Relaxed surfaces of MnFe6Co5 (Cmmm)

Miller indices refer to the conventional cell with roughly a = 4.0 Å, b = 12.1 Å, c = 5.7 Å. A slab's termination, or an adsorbate's site, needn't be the most stable one. Unless it was free, the lattice is the bulk crystal's, which may come from another functional.

A (132) slab (30 Co, 36 Fe and 6 Mn atoms, net moment 179.6 μB), relaxed in r2SCAN:
72
Lattice="8.5463 0 0 2.8524 8.0547 0 0 0 24.399" pbc="T T F"
Mn 2.869 2.01 6.848
Fe 7.081 4.044 7.142
Fe 9.936 4.087 7.138
Fe 7.122 0.017 7.18
Fe 4.355 4.114 7.207
Co 2.83 6.044 7.249
Co 5.704 6.081 7.234
Fe 4.177 8.01 7.199
Fe 7.225 8.006 7.181
Co 5.677 2.026 7.263
Co 8.551 2.042 7.291
Co 8.568 6.042 7.298
Co 2.855 0.018 9.157
Co 5.703 0.008 9.191
Co 8.533 0.01 9.191
Fe 1.462 1.998 9.15
Fe 4.269 2.023 9.154
Fe 7.094 1.993 9.184
Co 2.842 4.013 9.154
Co 5.711 4.049 9.204
Mn 8.546 4.033 9.169
Fe 4.254 6.05 9.152
Fe 7.112 6.08 9.16
Fe 10.004 6.076 9.194
Fe 1.429 0.033 11.157
Fe 4.289 0.029 11.188
Fe 7.099 0.004 11.181
Co 2.853 2.017 11.186
Co 5.683 2.017 11.188
Co 8.555 2.019 11.19
Fe 1.452 4.029 11.217
Fe 4.247 4.003 11.195
Fe 7.125 4.003 11.229
Mn 5.694 6.042 11.205
Co 8.542 6.033 11.196
Co 2.864 6.053 11.212
Co 5.704 0.007 13.203
Fe 1.453 2.037 13.204
Fe 4.247 2.011 13.182
Fe 7.121 2.037 13.17
Co 2.846 4.022 13.213
Co 5.69 4.02 13.209
Co 8.562 4.023 13.211
Fe 4.27 6.007 13.242
Fe 7.147 6.036 13.218
Fe 9.957 6.011 13.211
Co 5.688 8.041 13.187
Mn 2.858 8.053 13.194
Co 2.857 2.026 15.245
Mn 5.699 2.006 15.23
Co 8.534 1.991 15.195
Fe 1.431 4.017 15.245
Fe 4.237 4.041 15.249
Fe 7.152 4.047 15.215
Co 2.845 6.022 15.242
Co 5.712 6.029 15.208
Co 8.542 6.031 15.208
Fe 4.298 8.044 15.247
Fe 7.094 8.018 15.205
Fe 9.986 8.015 15.239
Co 5.695 3.998 17.108
Co 8.568 4.014 17.136
Co 8.53 8.052 17.101
Fe 1.344 1.926 17.192
Fe 7.124 6.022 17.219
Fe 4.375 6.084 17.2
Fe 9.873 6.088 17.218
Co 2.848 8.013 17.165
Co 5.722 8.05 17.15
Fe 4.31 1.953 17.261
Fe 7.165 1.996 17.257
Mn 2.83 4.03 17.551

A (001) slab (10 Co, 12 Fe and 2 Mn atoms, net moment 60.8 μB), relaxed in r2SCAN with the first 12 atoms held:
24
Lattice="4.0275 0 0 -2.0137 6.0451 0 0 0 24.2277" pbc="T T F"
Co 0 0 9.987
Co 2.014 2.018 9.987
Co 0 4.027 9.987
Fe 2.014 0 11.377
Fe 0 2.043 11.394
Fe 2.014 4.002 11.394
Mn 0 0 12.834
Co 2.014 2.001 12.834
Co 0 4.044 12.834
Fe 2.014 0 14.29
Fe 0 2.043 14.273
Fe 2.014 4.002 14.273
Mn 0 0 6.846
Co 2.014 1.969 7.261
Co 0 4.076 7.261
Fe 2.014 0 8.543
Fe 0 2.023 8.533
Fe 2.014 4.023 8.533
Co 0 0 15.719
Co 2.014 2.009 15.704
Co 0 4.036 15.704
Fe 2.014 0 17.004
Fe 0 2.142 17.084
Fe 2.014 3.903 17.084

A (110) slab (30 Co, 36 Fe and 6 Mn atoms, net moment 180.9 μB), relaxed in r2SCAN:
72
Lattice="5.6935 0 0 0 12.7433 0 0 0 25.7431" pbc="T T F"
Mn 0 12.486 6.925
Co 2.847 0.041 7.304
Fe 1.423 1.86 7.834
Fe 4.27 1.86 7.834
Fe 1.416 8.337 7.884
Fe 4.277 8.337 7.884
Co 0 3.771 8.512
Co 2.847 3.756 8.472
Co 0 10.191 8.509
Co 2.847 10.165 8.475
Fe 1.456 5.721 8.896
Fe 4.238 5.721 8.896
Fe 1.438 12.089 9.04
Fe 4.255 12.089 9.04
Co 0 1.233 9.708
Co 2.847 1.257 9.731
Co 0 7.617 9.671
Co 2.847 7.624 9.661
Fe 1.446 3.154 10.299
Fe 4.247 3.154 10.299
Fe 1.448 9.53 10.34
Fe 4.246 9.53 10.34
Mn 0 5.127 10.881
Co 2.847 5.117 10.909
Mn 0 11.459 10.994
Co 2.847 11.467 10.996
Fe 1.438 0.655 11.625
Fe 4.255 0.655 11.625
Fe 1.445 7.038 11.595
Fe 4.249 7.038 11.595
Co 2.847 2.55 12.23
Co 0 2.571 12.228
Co 2.847 8.912 12.249
Co 0 8.931 12.259
Fe 1.46 4.473 12.831
Fe 4.233 4.473 12.831
Fe 1.46 10.823 12.912
Fe 4.233 10.823 12.912
Co 2.847 0.003 13.513
Co 0 6.366 13.484
Co 2.847 6.384 13.494
Co 0 12.725 13.515
Fe 1.438 1.898 14.118
Fe 4.255 1.898 14.118
Fe 1.445 8.259 14.148
Fe 4.249 8.259 14.148
Mn 0 3.838 14.749
Co 2.847 3.83 14.748
Co 2.847 10.18 14.834
Mn 0 10.169 14.862
Fe 1.448 5.767 15.403
Fe 4.246 5.767 15.403
Fe 1.446 12.142 15.445
Fe 4.247 12.142 15.445
Co 0 1.32 16.035
Co 2.847 1.296 16.013
Co 0 7.679 16.073
Co 2.847 7.672 16.082
Fe 1.438 3.207 16.703
Fe 4.255 3.207 16.703
Fe 1.456 9.576 16.847
Fe 4.238 9.576 16.847
Co 0 5.105 17.234
Co 0 11.525 17.231
Co 2.847 5.131 17.268
Co 2.847 11.54 17.271
Fe 1.423 0.693 17.909
Fe 4.27 0.693 17.909
Fe 1.416 6.959 17.859
Fe 4.277 6.959 17.859
Co 2.847 2.512 18.44
Mn 0 2.81 18.818

A (021) slab (30 Co, 36 Fe and 6 Mn atoms, net moment 181 μB), relaxed in r2SCAN:
72
Lattice="4.0275 0 0 0 16.6083 0 0 0 26.7139" pbc="T T F"
Mn 0 0.172 6.977
Fe 0 14.056 7.596
Fe 2.014 5.857 7.683
Co 2.014 3.355 7.901
Co 0 11.68 7.963
Fe 0 9.153 8.26
Fe 2.014 0.954 8.367
Co 2.014 15.148 8.48
Co 0 6.775 8.644
Fe 0 4.362 8.785
Fe 2.014 12.684 8.76
Co 0 1.937 9.194
Co 2.014 10.241 9.195
Fe 2.014 7.826 9.467
Fe 0 16.108 9.52
Co 0 13.658 9.905
Co 2.014 5.353 9.952
Fe 2.014 2.908 10.206
Fe 0 11.186 10.209
Co 2.014 0.466 10.634
Co 0 8.773 10.592
Fe 2.014 14.669 10.909
Fe 0 6.372 10.973
Mn 0 3.902 11.277
Mn 2.014 12.201 11.263
Fe 0 1.424 11.637
Fe 2.014 9.719 11.632
Co 2.014 7.328 11.979
Co 0 15.624 11.952
Fe 0 13.196 12.34
Fe 2.014 4.902 12.371
Co 2.014 2.444 12.66
Co 0 10.741 12.656
Fe 0 8.304 12.995
Fe 2.014 16.603 12.987
Co 2.014 14.159 13.331
Co 0 5.856 13.383
Fe 0 3.412 13.727
Fe 2.014 11.711 13.719
Co 0 0.962 14.054
Co 2.014 9.274 14.058
Fe 0 15.113 14.343
Fe 2.014 6.819 14.374
Co 0 12.687 14.735
Co 2.014 4.391 14.762
Fe 2.014 1.982 15.077
Fe 0 10.296 15.082
Mn 2.014 16.113 15.437
Mn 0 7.814 15.451
Fe 2.014 13.643 15.741
Fe 0 5.346 15.805
Co 0 2.941 16.08
Co 2.014 11.241 16.122
Fe 0 0.499 16.508
Fe 2.014 8.829 16.505
Co 2.014 6.357 16.809
Co 0 14.662 16.762
Fe 2.014 3.907 17.194
Fe 0 12.189 17.247
Co 2.014 1.47 17.52
Co 0 9.774 17.519
Fe 2.014 15.653 17.929
Fe 0 7.331 17.954
Co 2.014 13.24 18.07
Co 0 4.866 18.234
Fe 0 2.453 18.347
Fe 2.014 10.862 18.454
Co 0 0.052 18.813
Co 2.014 8.335 18.751
Fe 0 14.158 19.031
Fe 2.014 5.959 19.118
Mn 2.014 3.234 19.737

A (111) slab (40 Co, 48 Fe and 8 Mn atoms, net moment 239.9 μB), relaxed in r2SCAN:
96
Lattice="6.974 0 0 2.3259 12.5293 0 0 0 26.9711" pbc="T T F"
Mn 2.326 12.429 7.045
Fe 5.783 2.292 7.518
Fe 6.991 8.411 7.565
Co 5.872 10.609 7.778
Co 4.688 4.397 7.853
Fe 2.434 0.313 7.979
Fe 3.446 6.549 7.961
Co 1.127 2.363 8.294
Co 2.311 8.697 8.343
Fe 7 4.575 8.469
Fe 8.079 10.757 8.568
Co 4.7 0.44 8.727
Co 5.759 6.692 8.776
Fe 3.504 2.615 8.912
Fe 4.672 8.879 8.911
Co 2.353 4.754 9.245
Co 3.494 11.056 9.157
Fe 8.109 6.867 9.388
Fe 6.974 0.637 9.491
Co 5.82 2.832 9.798
Co 6.964 9.051 9.816
Fe 5.812 11.198 10.04
Fe 4.654 4.942 10.082
Mn 2.348 0.872 10.297
Mn 3.471 7.143 10.295
Fe 1.162 3.058 10.577
Fe 2.319 9.326 10.595
Co 6.983 5.184 10.831
Co 8.139 11.453 10.862
Fe 4.697 1.082 11.078
Fe 5.845 7.331 11.099
Co 3.495 3.221 11.38
Co 4.653 9.491 11.37
Fe 2.31 5.374 11.641
Fe 3.48 11.638 11.633
Co 6.985 1.295 11.894
Co 8.138 7.554 11.889
Fe 5.834 3.486 12.16
Fe 6.99 9.746 12.165
Co 4.648 5.632 12.437
Co 5.816 11.898 12.421
Fe 2.299 1.516 12.712
Fe 3.455 7.783 12.707
Co 1.167 3.676 12.958
Co 2.328 9.944 12.966
Fe 6.993 5.806 13.218
Fe 8.154 12.071 13.23
Mn 4.656 1.726 13.48
Mn 5.81 7.99 13.491
Fe 4.638 10.174 13.741
Fe 3.473 3.91 13.753
Co 2.326 6.04 14.013
Co 3.49 12.301 14.005
Fe 7.012 1.933 14.264
Fe 8.167 8.2 14.259
Co 5.818 4.084 14.534
Co 6.976 10.348 14.55
Fe 4.632 6.231 14.811
Fe 5.803 12.499 14.806
Co 2.328 2.162 15.082
Co 3.482 8.421 15.077
Fe 1.182 4.342 15.33
Fe 2.339 10.608 15.338
Co 5.814 0.225 15.601
Co 6.972 6.495 15.592
Fe 4.621 2.385 15.872
Fe 5.77 8.634 15.893
Co 3.483 4.532 16.14
Co 4.653 10.793 16.11
Fe 1.173 0.39 16.376
Fe 2.331 6.658 16.394
Mn 6.995 2.573 16.676
Mn 8.119 8.844 16.674
Fe 5.813 4.774 16.889
Fe 6.98 11.047 16.931
Co 3.502 0.665 17.155
Co 4.646 6.884 17.173
Fe 3.493 9.079 17.48
Fe 2.357 2.849 17.583
Co 1.139 4.962 17.726
Co 2.324 11.19 17.814
Fe 5.794 0.837 18.06
Fe 6.962 7.101 18.059
Co 4.707 3.024 18.195
Co 5.766 9.277 18.244
Fe 4.713 11.489 18.403
Fe 3.467 5.141 18.503
Co 1.181 1.019 18.628
Co 2.365 7.353 18.677
Fe 7.02 3.167 19.01
Fe 8.032 9.403 18.992
Co 5.778 5.319 19.118
Co 6.921 11.636 19.193
Fe 3.475 1.305 19.406
Fe 4.683 7.424 19.453
Mn 3.492 9.817 19.926

A (131) slab (40 Co, 48 Fe and 8 Mn atoms, net moment 241.1 μB), relaxed in r2SCAN:
96
Lattice="8.5463 0 0 2.8524 12.7329 0 0 0 24.4888" pbc="T T F"
Mn 8.582 9.906 6.931
Co 2.821 10.221 7.309
Co 5.7 10.201 7.362
Fe 4.226 12.083 7.801
Fe 7.169 12.065 7.794
Fe 9.986 12.071 7.846
Fe 1.472 5.766 7.856
Fe 4.275 5.76 7.916
Fe 7.072 5.786 7.874
Co 2.877 1.204 8.509
Co 5.684 1.223 8.497
Co 8.53 1.237 8.496
Co 2.834 7.621 8.473
Co 5.693 7.637 8.464
Co 8.573 7.601 8.482
Fe 1.472 3.141 8.965
Fe 4.276 3.163 9.018
Fe 7.073 3.155 8.969
Fe 7.162 9.51 9.044
Fe 4.234 9.519 9.051
Fe 9.977 9.541 9.071
Co 2.845 5.068 9.691
Co 5.695 5.078 9.708
Mn 8.555 5.064 9.667
Co 8.541 11.44 9.707
Mn 5.698 11.457 9.702
Co 2.853 11.47 9.755
Fe 1.415 0.695 10.309
Fe 4.301 0.67 10.343
Fe 7.096 0.658 10.305
Fe 4.251 7.022 10.309
Fe 7.122 7.039 10.311
Fe 9.995 7.022 10.349
Co 8.549 2.567 10.947
Co 2.852 2.561 10.951
Co 5.691 2.561 10.951
Co 2.837 8.919 10.985
Co 5.707 8.922 10.983
Co 8.553 8.917 10.986
Fe 1.446 4.443 11.638
Fe 4.252 4.43 11.61
Fe 7.126 4.419 11.633
Fe 4.271 10.793 11.636
Fe 7.149 10.816 11.635
Fe 9.95 10.805 11.611
Co 2.84 -0.001 12.234
Mn 5.699 6.354 12.23
Co 8.539 6.354 12.225
Co 5.707 0.013 12.264
Mn 8.546 0.012 12.258
Co 2.859 6.367 12.255
Fe 1.447 1.936 12.879
Fe 4.253 1.923 12.851
Fe 7.12 1.947 12.856
Fe 4.28 8.306 12.853
Fe 7.148 8.295 12.878
Fe 9.949 8.283 12.854
Co 2.847 3.806 13.538
Co 5.696 3.799 13.542
Co 8.554 3.806 13.538
Co 2.845 10.177 13.506
Co 5.715 10.181 13.504
Co 8.545 10.183 13.502
Fe 1.398 5.696 14.146
Fe 7.103 12.078 14.14
Fe 4.285 5.672 14.18
Fe 7.15 5.709 14.184
Fe 4.301 12.078 14.179
Fe 9.976 12.06 14.178
Co 5.698 7.629 14.734
Co 2.854 1.298 14.798
Mn 5.691 1.303 14.821
Co 8.55 1.289 14.78
Mn 2.853 7.643 14.787
Co 8.557 7.659 14.781
Fe 4.318 9.58 15.437
Fe 7.121 9.559 15.418
Fe 9.936 9.589 15.445
Fe 1.424 3.203 15.471
Fe 4.228 3.226 15.523
Fe 7.173 3.212 15.52
Co 5.716 5.129 15.993
Co 8.562 5.143 15.991
Co 2.823 5.162 15.98
Co 2.859 11.462 16.025
Co 5.718 11.478 16.015
Co 8.525 11.498 16.007
Fe 1.425 0.606 16.573
Fe 4.227 0.6 16.632
Fe 7.173 0.581 16.615
Fe 7.112 7.028 16.643
Fe 4.326 7.016 16.688
Fe 9.929 7.034 16.694
Co 2.852 8.898 17.126
Co 5.731 8.878 17.18
Mn 8.516 9.193 17.557
